Relaxed surfaces of SnPd3 (Pm-3m)

Miller indices refer to the conventional cell with roughly a = 4.0 Å. A slab's termination, or an adsorbate's site, needn't be the most stable one. Unless it was free, the lattice is the bulk crystal's, which may come from another functional.

A (111) slab (21 Pd and 7 Sn atoms), relaxed in r2SCAN:
28
Lattice="5.6591 0 0 2.8295 4.9009 0 0 0 28.1419" pbc="T T F"
Pd 1.413 0.816 7.186
Pd 4.246 0.816 7.186
Pd 2.83 3.269 7.186
Sn 5.659 3.267 7.169
Sn 2.83 1.634 9.44
Pd 5.659 1.631 9.462
Pd 4.242 4.085 9.462
Pd 7.076 4.085 9.462
Sn 0 0 11.781
Pd 2.83 0.001 11.756
Pd 1.416 2.45 11.756
Pd 4.243 2.45 11.756
Pd 1.415 0.817 14.071
Pd 4.244 0.817 14.071
Pd 2.83 3.267 14.071
Sn 5.659 3.267 14.071
Sn 2.83 1.634 16.361
Pd 5.659 1.632 16.386
Pd 4.243 4.085 16.386
Pd 7.075 4.085 16.386
Sn 0 0 18.702
Pd 2.83 0.003 18.68
Pd 1.417 2.449 18.68
Pd 4.242 2.449 18.68
Pd 1.416 0.818 20.955
Pd 4.243 0.818 20.955
Pd 2.83 3.266 20.955
Sn 5.659 3.267 20.973

A (311) slab (27 Pd and 9 Sn atoms), relaxed in r2SCAN:
36
Lattice="5.6591 0 0 2.8295 9.3846 0 0 0 23.9322" pbc="T T F"
Pd 5.659 4.158 7.295
Sn 2.83 4.403 7.267
Pd 4.25 8.994 7.32
Pd 7.068 8.994 7.32
Pd 2.83 1.886 8.212
Sn 5.659 1.647 8.311
Pd 4.257 6.391 8.33
Pd 7.062 6.391 8.33
Pd 1.412 3.853 9.607
Pd 4.247 3.853 9.607
Pd 2.83 8.445 9.589
Sn 5.659 8.522 9.56
Pd 1.422 1.266 10.689
Pd 4.237 1.266 10.689
Sn 2.83 5.969 10.758
Pd 5.659 5.972 10.798
Pd 2.83 3.413 11.966
Sn 5.659 3.413 11.966
Pd 4.244 8.105 11.966
Pd 7.074 8.105 11.966
Pd 5.659 0.853 13.135
Sn 2.83 0.856 13.174
Pd 4.237 5.559 13.243
Pd 7.081 5.559 13.243
Pd 1.412 2.972 14.325
Pd 4.247 2.972 14.325
Pd 5.659 7.765 14.344
Sn 2.83 7.688 14.372
Pd 1.403 0.434 15.602
Pd 4.257 0.434 15.602
Sn 5.659 5.178 15.621
Pd 2.83 4.94 15.72
Pd 5.659 2.667 16.638
Pd 4.238 7.215 16.612
Pd 7.08 7.215 16.612
Sn 2.83 2.422 16.665

A (221) slab (48 Pd and 16 Sn atoms), relaxed in r2SCAN:
64
Lattice="5.6591 0 0 0 16.9773 0 0 0 24.9509" pbc="T T F"
Sn 2.83 15.877 7.299
Pd 0 15.956 7.256
Pd 1.415 5.103 7.941
Pd 4.244 5.103 7.941
Pd 1.409 13.627 7.905
Pd 4.25 13.627 7.905
Pd 0 2.797 8.544
Sn 2.83 2.837 8.503
Sn 0 11.303 8.51
Pd 2.83 11.332 8.537
Pd 1.43 0.481 9.087
Pd 4.23 0.481 9.087
Pd 1.407 9.012 9.164
Pd 4.252 9.012 9.164
Sn 2.83 6.684 9.67
Pd 0 6.649 9.751
Sn 0 15.095 9.838
Pd 2.83 15.079 9.902
Pd 1.415 4.266 10.503
Pd 4.244 4.266 10.503
Pd 1.414 12.728 10.524
Pd 4.245 12.728 10.524
Sn 0 1.897 11.133
Pd 2.83 1.879 11.106
Sn 2.83 10.379 11.14
Pd 0 10.368 11.182
Pd 1.42 8.009 11.779
Pd 4.24 8.009 11.779
Pd 1.406 16.528 11.82
Pd 4.253 16.528 11.82
Sn 0 5.686 12.4
Pd 2.83 5.663 12.455
Pd 0 14.144 12.496
Sn 2.83 14.121 12.551
Pd 1.423 3.279 13.131
Pd 4.236 3.279 13.131
Pd 1.41 11.798 13.172
Pd 4.249 11.798 13.172
Sn 2.83 0.933 13.818
Pd 0 0.951 13.845
Sn 0 9.428 13.811
Pd 2.83 9.439 13.769
Pd 1.415 7.079 14.427
Pd 4.244 7.079 14.427
Pd 1.414 15.54 14.448
Pd 4.245 15.54 14.448
Pd 0 4.727 15.048
Sn 2.83 4.711 15.113
Pd 2.83 13.158 15.2
Sn 0 13.123 15.281
Pd 1.422 10.794 15.787
Pd 4.237 10.794 15.787
Pd 1.4 2.348 15.864
Pd 4.259 2.348 15.864
Pd 2.83 0.032 16.407
Pd 0 8.475 16.413
Sn 2.83 8.504 16.441
Sn 0 16.97 16.448
Pd 1.421 6.18 17.046
Pd 4.239 6.18 17.046
Pd 1.414 14.704 17.01
Pd 4.245 14.704 17.01
Sn 0 3.93 17.652
Pd 2.83 3.851 17.695

A (221) slab (24 Pd and 8 Sn atoms), relaxed in r2SCAN with the first 12 atoms held:
32
Lattice="5.6591 0 0 2.8295 8.4886 0 0 0 24.284" pbc="T T F"
Pd 1.415 4.244 10.475
Pd 4.244 4.244 10.475
Pd 2.83 1.886 11.142
Sn 5.659 1.886 11.142
Pd 4.244 8.017 11.809
Pd 7.074 8.017 11.809
Pd 2.83 5.659 12.475
Sn 5.659 5.659 12.475
Pd 1.415 3.301 13.142
Pd 4.244 3.301 13.142
Sn 2.83 0.943 13.809
Pd 5.659 0.943 13.809
Pd 2.83 7.499 7.241
Sn 5.659 7.43 7.276
Pd 4.243 5.162 7.871
Pd 7.075 5.162 7.871
Sn 2.83 2.844 8.477
Pd 5.659 2.837 8.505
Pd 1.429 0.515 9.083
Pd 4.23 0.515 9.083
Sn 2.83 6.618 9.813
Pd 5.659 6.606 9.855
Pd 4.245 7.059 14.429
Pd 7.073 7.059 14.429
Pd 5.659 4.687 15.144
Sn 2.83 4.65 15.246
Pd 1.408 2.338 15.778
Pd 4.251 2.338 15.778
Pd 2.83 0.025 16.393
Sn 5.659 0.019 16.432
Pd 4.239 6.219 16.985
Pd 7.079 6.219 16.985

A (211) slab (42 Pd and 14 Sn atoms), relaxed in r2SCAN:
56
Lattice="5.6591 0 0 0 13.8619 0 0 0 25.7155" pbc="T T F"
Pd 0 11.528 7.345
Sn 2.83 11.756 7.289
Pd 1.396 0.049 8.037
Pd 4.263 0.049 8.037
Pd 1.42 7.02 8.137
Pd 4.239 7.02 8.137
Pd 2.83 9.418 8.607
Sn 0 9.203 8.748
Pd 2.83 2.297 8.819
Sn 0 2.381 8.766
Pd 1.414 4.589 9.552
Pd 4.245 4.589 9.552
Pd 1.412 11.589 9.674
Pd 4.247 11.589 9.674
Pd 0 0.04 10.433
Sn 2.83 0.021 10.433
Sn 2.83 6.876 10.412
Pd 0 6.853 10.459
Pd 1.426 9.206 11.146
Pd 4.233 9.206 11.146
Pd 1.414 2.331 11.227
Pd 4.245 2.331 11.227
Sn 0 4.622 12.016
Pd 2.83 4.621 12.076
Sn 0 11.536 12.072
Pd 2.83 11.506 12.071
Pd 1.415 0 12.858
Pd 4.244 0 12.858
Pd 1.415 6.931 12.858
Pd 4.244 6.931 12.858
Sn 2.83 2.326 13.644
Pd 0 2.356 13.644
Pd 0 9.241 13.639
Sn 2.83 9.24 13.7
Pd 1.415 11.531 14.489
Pd 4.244 11.531 14.489
Pd 1.404 4.656 14.569
Pd 4.255 4.656 14.569
Sn 0 6.986 15.304
Pd 2.83 7.009 15.257
Sn 0 13.841 15.282
Pd 2.83 13.822 15.282
Pd 1.418 2.273 16.042
Pd 4.241 2.273 16.042
Pd 1.416 9.273 16.163
Pd 4.244 9.273 16.163
Sn 2.83 11.481 16.949
Pd 0 11.565 16.896
Sn 2.83 4.659 16.968
Pd 0 4.444 17.108
Pd 1.41 6.842 17.579
Pd 4.249 6.842 17.579
Pd 1.433 13.813 17.679
Pd 4.226 13.813 17.679
Sn 0 2.106 18.426
Pd 2.83 2.334 18.37

A (211) slab (21 Pd and 7 Sn atoms), relaxed in r2SCAN with the first 12 atoms held:
28
Lattice="5.6591 0 0 0 6.931 0 0 0 24.8987" pbc="T T F"
Pd 0 0 10.407
Sn 2.83 0 10.407
Pd 1.415 2.31 11.224
Pd 4.244 2.31 11.224
Sn 0 4.621 12.041
Pd 2.83 4.621 12.041
Pd 1.415 0 12.858
Pd 4.244 0 12.858
Pd 0 2.31 13.675
Sn 2.83 2.31 13.675
Pd 1.415 4.621 14.491
Pd 4.244 4.621 14.491
Pd 0 4.598 7.301
Sn 2.83 4.74 7.271
Pd 1.421 0.019 8.02
Pd 4.238 0.019 8.02
Sn 0 2.275 8.743
Pd 2.83 2.368 8.673
Pd 1.413 4.606 9.629
Pd 4.246 4.606 9.629
Pd 2.83 0.034 15.242
Sn 0 0.041 15.308
Pd 1.432 2.311 16.142
Pd 4.227 2.311 16.142
Pd 0 4.552 16.893
Sn 2.83 4.561 16.917
Pd 1.438 6.813 17.569
Pd 4.221 6.813 17.569
